Relaxed point defects in BaHoCuTe3 (Cmcm)

Each is one defect in a periodic cell, named by the atoms that it adds and removes. Nearby atoms may have rearranged, and its site needn't be the most stable one. Unless it was free, the lattice is the bulk crystal's, which may come from another functional.

One Te vacancy (Ba8Cu8Ho8Te23, charge +2), loosely relaxed in r2SCAN:
47
Lattice="-6.6289 -7.4634 0 4.4193 0 11.3692 -11.0481 7.4634 0" pbc="T T T"
Ho -13.381 -0.134 0.025
Ho -8.726 -0.089 0.069
Te -15.475 1.945 0.598
Te -11.06 1.888 0.586
Te -8.845 -5.474 0.652
Te -6.608 2.001 0.667
Ba -6.557 -3.737 2.601
Ba -2.254 -3.696 2.647
Ba -11.06 -3.712 2.806
Te -0.015 -1.014 2.836
Cu -11.034 0.435 2.781
Cu -15.482 0.509 2.828
Cu -6.629 0.496 2.82
Ba -8.842 3.722 2.764
Te -13.287 -1.053 2.852
Te -8.801 -1.058 2.932
Te -4.405 -0.978 2.909
Cu -2.193 0.545 2.865
Te -11.187 2.097 4.871
Te -4.437 -5.389 4.962
Te -6.63 1.904 5.044
Te -2.031 2.205 4.972
Ho -9.122 0.222 5.596
Ho -4.111 0.262 5.6
Ho -13.335 -0.019 5.668
Ho 0.055 -0.009 5.67
Te -10.982 -2.021 6.35
Te -8.863 5.407 6.323
Te -2.277 -2 6.361
Ba -6.643 3.717 8.425
Cu -2.189 -0.53 8.532
Cu 2.209 -0.525 8.478
Te -8.847 0.931 8.474
Te -4.425 0.932 8.493
Te -13.239 0.952 8.506
Te 0.009 1 8.519
Ba -11.04 3.687 8.498
Ba -4.344 -3.836 8.617
Cu -11.044 -0.576 8.558
Ba -2.269 3.645 8.644
Cu -6.635 0.316 9.67
Te -6.612 -2.083 10.646
Te 2.194 -2.063 10.644
Te -2.149 -2.077 10.684
Te -4.498 5.341 10.692
Ho 0.021 -0.037 11.363
Ho -6.662 7.401 11.351

One Ba vacancy (Ba7Cu8Ho8Te24, charge -2), relaxed in r2SCAN:
47
Lattice="-6.6289 -7.4634 0 4.4193 0 11.3692 -11.0481 7.4634 0" pbc="T T T"
Ho -6.638 -7.423 0.04
Ho -8.827 0.018 0.014
Ho -4.41 0.01 0.041
Te -8.825 -5.462 0.677
Te -15.476 1.989 0.694
Te -11.068 2.036 0.688
Te -6.611 2.068 0.674
Ba -10.882 -3.729 2.829
Ba -2.367 -3.726 2.843
Te -13.2 -1.058 2.836
Te -4.517 -1.064 2.839
Te -0.032 -1.061 2.841
Te -8.753 -1.027 2.826
Cu -15.457 0.448 2.842
Cu -2.319 0.439 2.829
Cu -10.928 0.476 2.84
Cu -6.616 0.554 2.836
Ba -8.838 3.735 2.835
Te -4.433 -5.491 4.995
Te -11.069 2.029 4.982
Te -2.188 1.996 4.976
Te -6.608 2.064 4.995
Ho -8.818 0.007 5.635
Ho -4.391 0.015 5.643
Ho -13.289 0.008 5.667
Ho -0.021 0.035 5.656
Te -11.04 -2.016 6.367
Te -6.619 -1.98 6.406
Te -2.219 -2.032 6.367
Te -8.861 5.422 6.374
Ba -8.821 -3.741 8.498
Ba -4.416 -3.741 8.52
Cu -11.041 -0.498 8.525
Cu -6.646 -0.473 8.538
Cu -2.233 -0.497 8.527
Cu 2.203 -0.514 8.528
Te -13.259 1.005 8.528
Te -8.858 1.049 8.515
Te -4.428 1.048 8.522
Te 0.003 1.011 8.523
Ba -6.636 3.737 8.521
Ba -0.037 -3.727 8.572
Te -6.626 -2.005 10.695
Te -2.227 -2 10.655
Te 2.2 -2.039 10.689
Te -4.422 5.432 10.677
Ho -8.864 0.02 11.367

One Ho vacancy (Ba8Cu8Ho7Te24, charge -3), relaxed in r2SCAN:
47
Lattice="-6.6289 -7.4634 0 4.4193 0 11.3692 -11.0481 7.4634 0" pbc="T T T"
Ho -13.311 0.015 0.026
Te -8.986 -5.417 0.691
Te -11.001 2.024 0.694
Te -6.651 2.005 0.677
Te -15.312 2.07 0.71
Ba -6.626 -3.937 2.625
Te 0.001 -0.911 2.699
Ba -2.164 -3.625 2.804
Te -4.479 -1.045 2.841
Cu -15.446 0.531 2.836
Cu -10.965 0.498 2.843
Cu -6.645 0.512 2.839
Cu -2.264 0.481 2.826
Ba -4.437 3.737 2.813
Ba -8.859 3.89 2.782
Te -8.805 -1.062 2.852
Te -13.214 -0.971 2.899
Te -4.425 -5.416 5.018
Te -11.018 2.035 4.989
Te -6.642 2.034 4.977
Te -2.22 2.013 4.991
Ho 0.012 -0.063 5.54
Ho -8.835 0.003 5.695
Ho -4.426 -0.001 5.665
Ho -13.276 0.066 5.819
Te -8.84 5.423 6.345
Te -11.043 -2.012 6.368
Te -6.618 -2.03 6.385
Te -2.243 -2.031 6.375
Ba -8.821 -3.735 8.542
Cu -10.996 -0.479 8.535
Cu -6.617 -0.51 8.526
Cu -2.295 -0.495 8.523
Cu 2.18 -0.525 8.529
Te -8.782 1.049 8.521
Te -0.049 0.976 8.458
Te -4.456 1.064 8.509
Ba -4.404 -3.887 8.578
Ba -11.096 3.629 8.556
Te -13.263 0.912 8.662
Ba -6.639 3.944 8.732
Te 2.052 -2.076 10.647
Te -6.613 -2.005 10.686
Te -2.259 -2.026 10.667
Te -4.27 5.422 10.672
Ho 0.051 -0.013 11.333
Ho -4.42 -0.001 11.365

One Ho vacancy (Ba8Cu8Ho7Te24, charge -2, atomic moments summing to 0.7 μB), relaxed in r2SCAN:
47
Lattice="-6.6289 -7.4634 0 4.4193 0 11.3692 -11.0481 7.4634 0" pbc="T T T"
Ho -13.279 -0.003 0.019
Te -8.987 -5.415 0.675
Te -11.012 2.033 0.703
Te -6.661 2.02 0.678
Te -15.315 2.082 0.679
Ba -6.635 -3.922 2.652
Te 0.013 -0.858 2.664
Ba -2.164 -3.614 2.84
Te -8.799 -1.06 2.85
Te -4.484 -1.043 2.835
Cu -10.962 0.503 2.845
Cu -6.645 0.518 2.834
Cu -2.277 0.487 2.798
Cu -15.421 0.556 2.809
Ba -4.442 3.74 2.826
Ba -8.851 3.875 2.802
Te -13.211 -0.966 2.902
Te -4.419 -5.42 5.014
Te -11.018 2.037 5.003
Te -6.645 2.035 4.984
Te -2.226 2.005 4.987
Ho 0.002 -0.059 5.547
Ho -8.823 0.001 5.692
Ho -4.439 0.001 5.669
Ho -13.264 0.062 5.812
Te -8.844 5.425 6.349
Te -11.036 -2.004 6.373
Te -6.616 -2.032 6.378
Te -2.242 -2.032 6.36
Ba -8.821 -3.739 8.534
Cu -6.615 -0.515 8.528
Cu -2.296 -0.503 8.522
Te -8.778 1.044 8.529
Te -0.051 0.969 8.456
Te -4.459 1.061 8.509
Ba -11.099 3.616 8.522
Ba -4.407 -3.873 8.558
Cu 2.156 -0.552 8.553
Cu -10.988 -0.484 8.559
Te -13.278 0.861 8.695
Ba -6.624 3.926 8.707
Te 2.054 -2.085 10.677
Te -6.604 -2.012 10.686
Te -2.25 -2.035 10.661
Te -4.269 5.423 10.686
Ho 0.017 0.007 11.343
Ho -4.42 0.002 11.365

One Cu vacancy (Ba8Cu7Ho8Te24, charge -1), relaxed in r2SCAN:
47
Lattice="-6.6289 -7.4634 0 4.4193 0 11.3692 -11.0481 7.4634 0" pbc="T T T"
Ho -13.273 -0.01 0.002
Ho -8.812 0.017 0.036
Ho -4.424 0.02 0.02
Te -6.616 2.048 0.598
Te -8.815 -5.439 0.681
Te -15.469 2.029 0.683
Te -11.067 2.012 0.672
Ba -2.194 -3.705 2.832
Ba -6.636 -3.648 2.843
Te -13.293 -1.046 2.844
Te -8.915 -1.031 2.845
Te -4.358 -1.007 2.837
Te 0.053 -1.049 2.834
Cu -15.457 0.505 2.84
Cu -11.097 0.476 2.837
Cu -2.145 0.467 2.838
Ba -8.795 3.625 2.83
Ba -4.45 3.681 2.839
Te -4.41 -5.435 4.99
Te -11.06 2.018 4.994
Te -2.192 2.017 4.988
Te -6.619 2.036 5.073
Ho -13.248 -0.007 5.683
Ho -8.815 0.008 5.656
Ho -4.438 0.014 5.658
Ho -0.004 0.01 5.665
Te -11.032 -2.008 6.382
Te -6.632 -2.029 6.372
Te -2.21 -2.019 6.37
Te -8.852 5.456 6.362
Ba -4.419 -3.722 8.541
Ba -0.001 -3.728 8.532
Cu -11.074 -0.492 8.533
Cu -6.649 -0.501 8.527
Cu -2.187 -0.508 8.531
Cu 2.226 -0.497 8.522
Te -13.263 1.04 8.524
Te -8.859 1.012 8.532
Te -4.412 0.983 8.529
Te 0.02 1.015 8.515
Ba -6.624 3.69 8.463
Ba -2.22 3.697 8.581
Te -6.622 -2.006 10.694
Te -2.2 -2.023 10.698
Te 2.216 -2.02 10.674
Te -4.447 5.443 10.68
Ho 4.417 0.001 11.367

One interstitial Te atom (Ba8Cu8Ho8Te25, charge -2), relaxed in r2SCAN:
49
Lattice="-6.6289 -7.4634 0 4.4193 0 11.3692 -11.0481 7.4634 0" pbc="T T T"
Ho -8.852 -0.063 0.256
Te -8.808 -5.373 0.578
Te -15.504 2.099 0.619
Te -11.081 2.036 0.693
Ba -2.254 -3.696 2.746
Ba -6.738 -3.453 2.739
Te -13.389 -1.015 2.739
Te -0.06 -0.938 2.731
Te -9.689 -1.709 2.814
Te -4.224 -0.845 2.805
Cu -15.509 0.514 2.76
Cu -11.234 0.457 2.831
Cu -2.07 0.685 2.824
Te -7.751 0.987 2.753
Ba -4.826 2.952 2.773
Ba -8.973 3.952 2.924
Cu -6.216 -0.195 4.276
Te -4.451 -5.372 4.874
Te -11.162 2.073 4.926
Te -2.086 2.127 4.994
Ho -8.959 0.018 5.355
Ho -13.303 0.012 5.568
Ho 0.081 0.015 5.564
Te -6.413 2.143 5.635
Ho -4.109 0.142 5.97
Te -6.568 -1.92 6.178
Te -8.833 5.419 6.34
Te -2.105 -2.046 6.381
Te -11.154 -1.912 6.424
Ba -8.864 -3.627 8.307
Cu -6.658 -0.474 8.382
Te -8.906 0.996 8.384
Te -13.322 1.106 8.429
Te 0.055 1.052 8.353
Ba -4.435 -3.62 8.529
Cu -2.149 -0.488 8.525
Cu 2.208 -0.467 8.451
Cu -11.17 -0.439 8.593
Ba -11.021 3.696 8.556
Te -4.391 0.947 8.736
Ba -6.601 3.669 8.675
Te -6.69 -1.945 10.524
Te 2.202 -1.962 10.632
Te -2.175 -1.999 10.707
Te -4.443 5.476 10.693
Ho -8.859 0.05 11.248
Ho -0.018 0.116 11.194
Ho -2.208 -7.382 11.256
Te -2.112 2.215 11.285

One interstitial Te atom (Ba8Cu8Ho8Te25, charge -1, atomic moments summing to 0.6 μB), relaxed in r2SCAN:
49
Lattice="-6.6289 -7.4634 0 4.4193 0 11.3692 -11.0481 7.4634 0" pbc="T T T"
Ho -8.925 -0.099 0.094
Te -6.568 2.265 0.082
Te -8.796 -5.374 0.603
Te -15.507 2.1 0.642
Te -11.085 2.024 0.652
Te -7.763 0.677 2.619
Ba -6.72 -3.421 2.737
Ba -2.237 -3.696 2.754
Te -9.73 -1.619 2.817
Te -13.411 -1.026 2.758
Te 0.001 -0.994 2.77
Te -4.18 -0.833 2.827
Cu -15.514 0.523 2.789
Cu -11.335 0.513 2.807
Cu -1.99 0.653 2.832
Ba -4.719 2.98 2.821
Ba -8.893 3.82 2.821
Cu -6.186 -0.192 4.276
Te -4.445 -5.349 4.897
Te -11.124 2.077 4.912
Te -2.055 2.14 4.996
Ho -8.957 0.019 5.41
Te -6.521 2.149 5.522
Ho -13.308 0.032 5.584
Ho 0.103 0.027 5.594
Ho -4.074 0.133 5.927
Te -6.569 -1.905 6.182
Te -2.095 -2.034 6.392
Te -11.149 -1.911 6.417
Te -8.839 5.444 6.368
Ba -8.878 -3.603 8.336
Cu -6.637 -0.444 8.372
Te -8.901 1.004 8.399
Te 0.016 1.087 8.409
Ba -4.42 -3.652 8.493
Cu -2.162 -0.478 8.53
Cu 2.166 -0.443 8.491
Te -13.321 1.096 8.454
Cu -11.166 -0.435 8.589
Ba -11.036 3.693 8.574
Ba -6.633 3.713 8.615
Te -4.383 1.024 8.665
Te -6.707 -1.965 10.489
Te -2.19 -1.986 10.7
Te 2.19 -1.957 10.66
Te -4.46 5.469 10.682
Ho -0.006 0.105 11.23
Ho -2.205 -7.39 11.296
Ho -8.894 0.047 11.272

One interstitial Ba atom (Ba9Cu8Ho8Te24, charge +2), loosely relaxed in r2SCAN:
49
Lattice="-6.6289 -7.4634 0 4.4193 0 11.3692 -11.0481 7.4634 0" pbc="T T T"
Ho -6.624 -7.351 0.042
Ho -4.323 -0.109 0.068
Te -11.119 1.847 0.563
Te -6.547 1.844 0.69
Te -15.389 1.994 0.708
Te -8.808 -5.457 0.756
Ba -8.883 4.047 1.202
Cu -11.007 0.354 2.735
Te -13.28 -1.115 2.77
Te -8.825 -1.137 2.795
Ba -13.205 3.707 2.85
Ba -4.403 3.652 2.839
Ba -6.57 -3.74 2.855
Te -4.353 -1.076 2.894
Te 0.108 -1.11 2.896
Cu -15.428 0.436 2.856
Cu -6.653 0.372 2.866
Cu -2.139 0.419 2.862
Ba -8.647 4.036 4.504
Te -11.026 1.862 4.879
Te -4.388 -5.455 4.98
Te -2.165 1.974 4.997
Te -6.423 1.781 5.078
Ho -8.762 -0.174 5.614
Ho -4.228 -0.18 5.749
Ho -13.241 0.057 5.67
Ho 0.002 0.067 5.764
Te -11.101 -2.107 6.172
Te -6.553 -2.102 6.349
Te -2.021 -2.136 6.414
Te -8.796 5.799 6.983
Cu -11.045 -0.206 7.922
Ba -8.8 -3.798 8.355
Te -8.783 1.033 8.387
Ba -4.386 -3.728 8.532
Cu -6.629 -0.566 8.511
Cu -2.132 -0.593 8.548
Te -4.354 0.903 8.547
Te -13.212 1.167 8.524
Ba -6.554 3.586 8.466
Te -0.001 1.047 8.637
Ba 0.078 -3.746 8.784
Cu 2.277 -0.187 9.107
Te -11.073 -1.691 10.056
Te -6.688 -2.115 10.651
Te -2.163 -2.086 10.742
Te -8.667 5.372 10.865
Ho -8.836 -0.034 11.231
Ho -4.41 -0.169 11.339

One interstitial Ho atom (Ba8Cu8Ho9Te24, charge +3), loosely relaxed in r2SCAN:
49
Lattice="-6.6289 -7.4634 0 4.4193 0 11.3692 -11.0481 7.4634 0" pbc="T T T"
Te -4.44 -5.073 0.204
Te -8.883 -5.382 0.638
Te -11.017 2.098 0.619
Te -6.608 2.063 0.611
Ho -15.466 0.33 2.068
Te -8.873 -0.976 2.728
Ba -2.242 -3.728 2.771
Ba -6.69 -3.594 2.768
Te -13.083 -1.125 2.786
Te -0.152 -1.116 2.821
Te -4.42 -0.991 2.773
Cu -6.635 0.525 2.799
Cu -10.986 0.601 2.819
Cu -2.288 0.594 2.829
Ba -8.804 3.542 2.77
Ba -4.38 3.644 2.843
Cu -8.847 6.54 4.372
Te -4.432 -5.718 4.743
Te -6.624 2.032 4.961
Te -11.034 2.058 4.959
Te -2.202 2.053 4.981
Ho -8.781 -0.037 5.551
Ho -4.467 0.006 5.615
Ho -13.021 -0.054 5.698
Ho -0.215 -0.021 5.76
Te -6.634 -2.056 6.306
Te -2.297 -2.07 6.285
Te -10.975 -2.047 6.431
Te -8.764 5.364 6.506
Te -8.825 1.09 8.33
Ba -0.056 -3.68 8.37
Cu -6.644 -0.489 8.442
Cu -2.207 -0.503 8.44
Te -4.407 1.026 8.439
Te -13.301 1.101 8.386
Ba -4.451 -3.689 8.496
Cu -11.069 -0.427 8.525
Cu 2.191 -0.429 8.521
Te -0.013 1.049 8.482
Ba -6.547 3.722 8.617
Ba -2.203 3.732 8.574
Te -6.589 -1.999 10.624
Te -2.222 -1.997 10.608
Te 2.149 -2.022 10.611
Te -4.423 5.753 10.844
Ho -8.565 0.107 11.019
Ho 4.116 0.08 11.091
Ho -4.358 0.041 11.257
Ho -0.058 0.019 11.319

One interstitial Ho atom (Ba8Cu8Ho9Te24, charge +2, atomic moments summing to 0.6 μB), loosely relaxed in r2SCAN:
49
Lattice="-6.6289 -7.4634 0 4.4193 0 11.3692 -11.0481 7.4634 0" pbc="T T T"
Te -4.441 -5.092 0.208
Te -8.906 -5.365 0.621
Te -10.987 2.124 0.613
Te -6.613 2.08 0.621
Ho -15.467 0.36 2.127
Te -8.827 -0.993 2.743
Ba -2.247 -3.724 2.77
Ba -6.685 -3.635 2.766
Te -13.013 -1.084 2.765
Te -0.22 -1.097 2.794
Te -4.465 -1 2.767
Cu -6.64 0.536 2.797
Cu -10.916 0.578 2.759
Cu -2.343 0.556 2.767
Ba -8.802 3.648 2.788
Ba -4.378 3.667 2.853
Cu -8.842 6.506 4.356
Te -4.431 -5.654 4.777
Te -11.031 2.034 4.929
Te -2.205 2.019 4.947
Te -6.627 2.04 4.961
Ho -8.788 -0.018 5.567
Ho -4.471 0.009 5.608
Ho -13.052 -0.058 5.678
Ho -0.19 -0.043 5.713
Te -6.639 -2.053 6.306
Te -2.303 -2.064 6.285
Te -10.978 -2.044 6.424
Te -8.775 5.355 6.514
Ba -0.065 -3.711 8.369
Cu -6.632 -0.488 8.441
Cu -2.207 -0.496 8.436
Te -4.405 1.035 8.441
Te -13.299 1.068 8.413
Te -8.821 1.077 8.375
Ba -4.448 -3.714 8.473
Cu -11.068 -0.437 8.525
Cu 2.187 -0.433 8.527
Te -0.017 1.044 8.459
Ba -6.553 3.728 8.623
Ba -2.204 3.742 8.577
Te -6.563 -2.007 10.611
Te -2.23 -1.995 10.599
Te 2.13 -2.026 10.606
Te -4.413 5.744 10.849
Ho -8.542 0.088 11.1
Ho 4.112 0.058 11.168
Ho -0.066 0.027 11.316
Ho -4.356 0.053 11.281

One interstitial Cu atom (Ba8Cu9Ho8Te24, charge +1), relaxed in r2SCAN:
49
Lattice="-6.6289 -7.4634 0 4.4193 0 11.3692 -11.0481 7.4634 0" pbc="T T T"
Ho -6.647 -7.42 0.02
Ho -8.86 0.058 0.011
Cu -13.26 -2.734 0.536
Te -8.826 -5.395 0.694
Te -15.484 2.064 0.687
Te -11.034 2.088 0.694
Te -6.616 2.109 0.698
Te -13.259 -1.086 2.74
Te -8.82 -0.995 2.819
Te -4.426 -0.967 2.834
Te 0.002 -1.02 2.83
Cu -15.443 0.464 2.802
Cu -11.063 0.464 2.784
Cu -2.192 0.517 2.841
Ba -6.611 -3.701 2.874
Ba -2.232 -3.681 2.868
Cu -6.627 0.554 2.868
Ba -8.892 3.704 3.009
Ba -4.351 3.705 2.993
Te -4.409 -5.499 4.974
Te -11.104 1.935 4.979
Te -6.623 2 5.05
Te -2.168 1.989 5.039
Ho -13.285 -0.059 5.671
Ho -8.84 -0.026 5.665
Ho -4.4 -0.025 5.695
Ho 0.012 -0.038 5.687
Te -11.052 -2.034 6.366
Te -6.623 -2.029 6.375
Te -2.211 -2.043 6.38
Te -8.856 5.398 6.375
Ba -2.213 3.682 8.426
Ba -4.395 -3.768 8.534
Cu -11.002 -0.485 8.52
Cu -6.701 -0.488 8.519
Cu -2.216 -0.498 8.527
Cu 2.202 -0.523 8.529
Te -13.248 0.969 8.509
Te -4.448 0.995 8.533
Te 0.011 1.009 8.521
Te -8.854 1.062 8.475
Ba -6.635 3.72 8.532
Ba -0.03 -3.727 8.579
Te -6.645 -2.015 10.675
Te -2.228 -1.956 10.725
Te 2.223 -2.01 10.711
Te -4.407 5.452 10.677
Ho -8.837 0.167 11.317
Ho 0.047 0.022 11.358

Te in place of one Ba atom (Ba7Cu8Ho8Te25, charge +2), relaxed in r2SCAN:
48
Lattice="-6.6289 -7.4634 0 4.4193 0 11.3692 -11.0481 7.4634 0" pbc="T T T"
Ho -4.467 -0.031 0.029
Ho -8.858 0.113 0.006
Te -11.061 2.035 0.715
Te -6.574 2.071 0.689
Te -8.736 -5.386 0.765
Te -4.595 -5.348 0.803
Te -6.786 -3.639 2.104
Te -8.696 -1.067 2.796
Te -4.562 -1.14 2.812
Te -0.052 -1.072 2.837
Te -13.302 -0.966 2.849
Cu -11.055 0.443 2.812
Cu -2.364 0.419 2.758
Cu -6.597 0.554 2.836
Ba -2.284 -3.768 2.943
Ba -11.019 -3.654 2.939
Cu -15.575 0.523 2.892
Ba -8.823 3.749 2.889
Te -2.174 1.958 4.863
Te -10.996 1.931 4.968
Te -6.601 2.024 5.012
Te -4.431 -5.46 5.066
Ho -4.439 -0.012 5.635
Ho 0.064 -0.005 5.649
Ho -13.255 -0.019 5.721
Ho -8.778 -0.04 5.725
Te -11.004 -2.025 6.384
Te -6.608 -2.035 6.379
Te -2.193 -2.002 6.42
Te -8.818 5.415 6.39
Ba -4.433 -3.785 8.458
Ba -8.803 -3.728 8.524
Cu -11.013 -0.483 8.546
Cu -6.616 -0.528 8.525
Cu -2.222 -0.444 8.503
Te -4.389 1.007 8.49
Ba -11.01 3.699 8.507
Ba -6.605 3.741 8.538
Cu 2.237 -0.527 8.568
Te -0.002 0.948 8.559
Te -13.238 1.004 8.556
Te -8.805 1.031 8.559
Te -6.58 -2.003 10.711
Te -2.233 -2.018 10.694
Te 2.185 -2.025 10.731
Te -4.375 5.445 10.705
Ho -8.765 -0.051 11.356
Ho -6.602 7.367 11.359

Te in place of one Ba atom (Ba7Cu8Ho8Te25, charge -2), loosely relaxed in r2SCAN:
48
Lattice="-6.6289 -7.4634 0 4.4193 0 11.3692 -11.0481 7.4634 0" pbc="T T T"
Ho -13.283 -0.069 0.004
Ho -11.071 7.425 0
Ho -8.861 0.015 0.059
Te -8.844 -5.485 0.609
Te -15.464 1.814 0.613
Te -6.65 2.094 0.619
Te -11.116 2.006 0.697
Ba -10.875 -3.758 2.815
Te -5.668 -3.085 2.822
Te -13.216 -1.14 2.832
Te -0.003 -1.135 2.81
Te -4.425 -0.656 2.844
Cu -15.444 0.377 2.836
Cu -10.978 0.444 2.842
Cu -6.761 0.699 2.832
Cu -1.869 0.652 2.8
Ba -8.866 3.675 2.85
Ba -2.449 -3.765 2.853
Te -8.783 -0.996 2.856
Te -11.108 1.976 5.006
Te -2.195 1.973 4.996
Te -4.403 -5.676 5.065
Te -6.663 2.087 5.055
Ho -0.029 -0.049 5.613
Ho -13.278 -0.106 5.663
Ho -8.844 0.001 5.67
Ho -4.459 0.03 5.799
Te -2.279 -2.051 6.349
Te -11.033 -2.075 6.37
Te -6.64 -1.986 6.424
Te -8.906 5.348 6.402
Ba -4.442 -3.77 8.511
Ba -8.833 -3.709 8.507
Cu 2.131 -0.556 8.532
Cu -11.061 -0.549 8.523
Cu -6.631 -0.486 8.533
Cu -2.301 -0.506 8.503
Te -13.297 0.932 8.511
Te -8.877 1 8.537
Te -0.049 1.002 8.452
Ba -6.691 3.717 8.527
Ba -0.073 -3.799 8.574
Te -4.458 1.092 8.574
Te -2.266 -1.987 10.627
Te 2.118 -2.068 10.696
Te -6.611 -2.041 10.683
Te -4.461 5.353 10.654
Ho -0.059 0.008 11.258

Te in place of one Ba atom (Ba7Cu8Ho8Te25, charge -4), relaxed in r2SCAN:
48
Lattice="-6.6289 -7.4634 0 4.4193 0 11.3692 -11.0481 7.4634 0" pbc="T T T"
Ho -13.268 0.018 0.001
Ho -4.442 -0.03 0.047
Ho -11.066 7.348 0.014
Te -8.785 -5.65 0.559
Te -11.138 2.144 0.623
Te -6.521 2.143 0.641
Te -15.516 1.875 0.68
Ba -10.445 -3.673 2.832
Te -7.083 -3.541 2.841
Te -0.053 -1.166 2.846
Te -13.129 -1.085 2.819
Te -4.558 -1.073 2.837
Te -8.782 -0.65 2.81
Cu -15.427 0.34 2.841
Cu -2.373 0.4 2.834
Cu -10.978 0.747 2.842
Cu -6.49 0.7 2.835
Ba -8.792 3.68 2.837
Ba -2.498 -3.763 2.861
Te -4.465 -5.62 5.016
Te -6.531 2.141 5.018
Te -2.12 1.822 5.096
Te -11.146 2.106 5.064
Ho -13.287 -0.036 5.646
Ho -4.414 -0.011 5.617
Ho -8.81 0.118 5.631
Ho -0.034 -0.132 5.705
Te -10.976 -1.997 6.347
Te -2.269 -2.133 6.41
Te -6.654 -1.983 6.361
Te -8.829 5.331 6.403
Ba -8.771 -3.731 8.454
Cu -2.228 -0.553 8.541
Cu 2.192 -0.56 8.533
Cu -11.003 -0.498 8.524
Cu -6.594 -0.478 8.472
Te -13.265 0.932 8.526
Te -0.003 0.962 8.517
Te -8.83 1.059 8.519
Te -4.381 1.072 8.487
Ba -6.601 3.725 8.51
Ba -4.438 -3.761 8.554
Ba -0.071 -3.755 8.631
Te -4.362 5.374 10.63
Te 2.171 -2.125 10.664
Te -6.573 -1.958 10.669
Te -2.291 -2.002 10.71
Ho -4.398 0.143 11.35

Te in place of one Ba atom (Ba7Cu8Ho8Te25, charge +1, atomic moments summing to 0.6 μB), relaxed in r2SCAN:
48
Lattice="-6.6289 -7.4634 0 4.4193 0 11.3692 -11.0481 7.4634 0" pbc="T T T"
Ho -8.843 0.096 0.004
Ho -11.034 7.381 0.009
Te -11.068 2.041 0.722
Te -6.575 2.076 0.695
Te -8.716 -5.362 0.796
Te -4.589 -5.341 0.821
Te -6.7 -3.659 2.109
Te -8.705 -1.094 2.808
Te -4.566 -1.128 2.807
Te -0.036 -1.066 2.842
Te -13.27 -0.996 2.846
Cu -11.032 0.443 2.821
Cu -2.351 0.423 2.768
Cu -6.623 0.547 2.843
Cu -15.531 0.495 2.889
Ba -8.826 3.743 2.881
Ba -2.269 -3.752 2.959
Ba -11.001 -3.671 2.958
Te -2.227 1.921 4.923
Te -10.997 1.941 4.979
Te -6.62 2.019 5.019
Te -4.417 -5.479 5.059
Ho 0.025 0.017 5.649
Ho -13.259 -0.019 5.719
Ho -8.783 -0.049 5.713
Ho -4.44 -0.027 5.658
Te -6.631 -2.053 6.39
Te -11.018 -2.029 6.399
Te -2.192 -2.031 6.374
Te -8.837 5.421 6.388
Ba -4.419 -3.761 8.442
Cu -2.208 -0.426 8.437
Cu -6.636 -0.539 8.527
Te -4.422 1.015 8.502
Te 0.023 0.999 8.548
Ba -11.024 3.709 8.497
Ba -6.611 3.738 8.545
Ba -2.2 3.714 8.528
Cu -11.017 -0.482 8.554
Cu 2.245 -0.512 8.552
Te -13.232 1.013 8.568
Te -8.816 1.032 8.565
Te -2.237 -1.958 10.581
Te -6.58 -2.022 10.714
Te 2.177 -2.014 10.718
Te -4.379 5.456 10.718
Ho -8.736 -0.065 11.361
Ho -0.072 -0.028 11.368

Te in place of one Ba atom (Ba7Cu8Ho8Te25, charge -1, atomic moments summing to 0.6 μB), loosely relaxed in r2SCAN:
48
Lattice="-6.6289 -7.4634 0 4.4193 0 11.3692 -11.0481 7.4634 0" pbc="T T T"
Ho -8.854 -0.002 0.081
Te -8.858 -5.493 0.63
Te -15.488 1.838 0.59
Te -6.645 2.075 0.631
Te -11.087 1.996 0.68
Ba -2.319 -3.782 2.816
Ba -10.888 -3.726 2.825
Te -5.653 -3.247 2.785
Te -13.227 -1.084 2.829
Te 0.007 -1.116 2.809
Cu -15.45 0.441 2.833
Cu -10.959 0.471 2.846
Cu -1.873 0.645 2.801
Cu -6.737 0.673 2.84
Ba -8.851 3.693 2.849
Te -8.776 -1.004 2.868
Te -4.466 -0.749 2.863
Te -4.453 -5.579 5.026
Te -11.099 1.999 5.009
Te -2.245 1.954 4.981
Te -6.659 2.076 5.059
Ho -0.066 -0.043 5.616
Ho -13.287 -0.067 5.657
Ho -8.854 0.01 5.672
Ho -4.488 0.026 5.834
Te -11.045 -2.049 6.36
Te -6.655 -2.011 6.398
Te -2.283 -2.049 6.378
Te -8.905 5.389 6.385
Ba -4.451 -3.774 8.543
Ba -0.067 -3.8 8.536
Ba -8.843 -3.721 8.512
Cu -11.066 -0.537 8.524
Cu -6.622 -0.507 8.527
Cu -2.255 -0.52 8.535
Cu 2.133 -0.537 8.531
Te -13.304 0.951 8.505
Te -8.863 0.996 8.529
Te -0.05 1.013 8.455
Ba -6.683 3.722 8.517
Te -4.44 1.057 8.61
Te 2.111 -2.071 10.683
Te -6.608 -2.044 10.691
Te -2.246 -2.021 10.679
Te -4.466 5.368 10.654
Ho -0.062 0.019 11.25
Ho -8.853 -0.072 11.355
Ho 4.359 -0.051 11.353
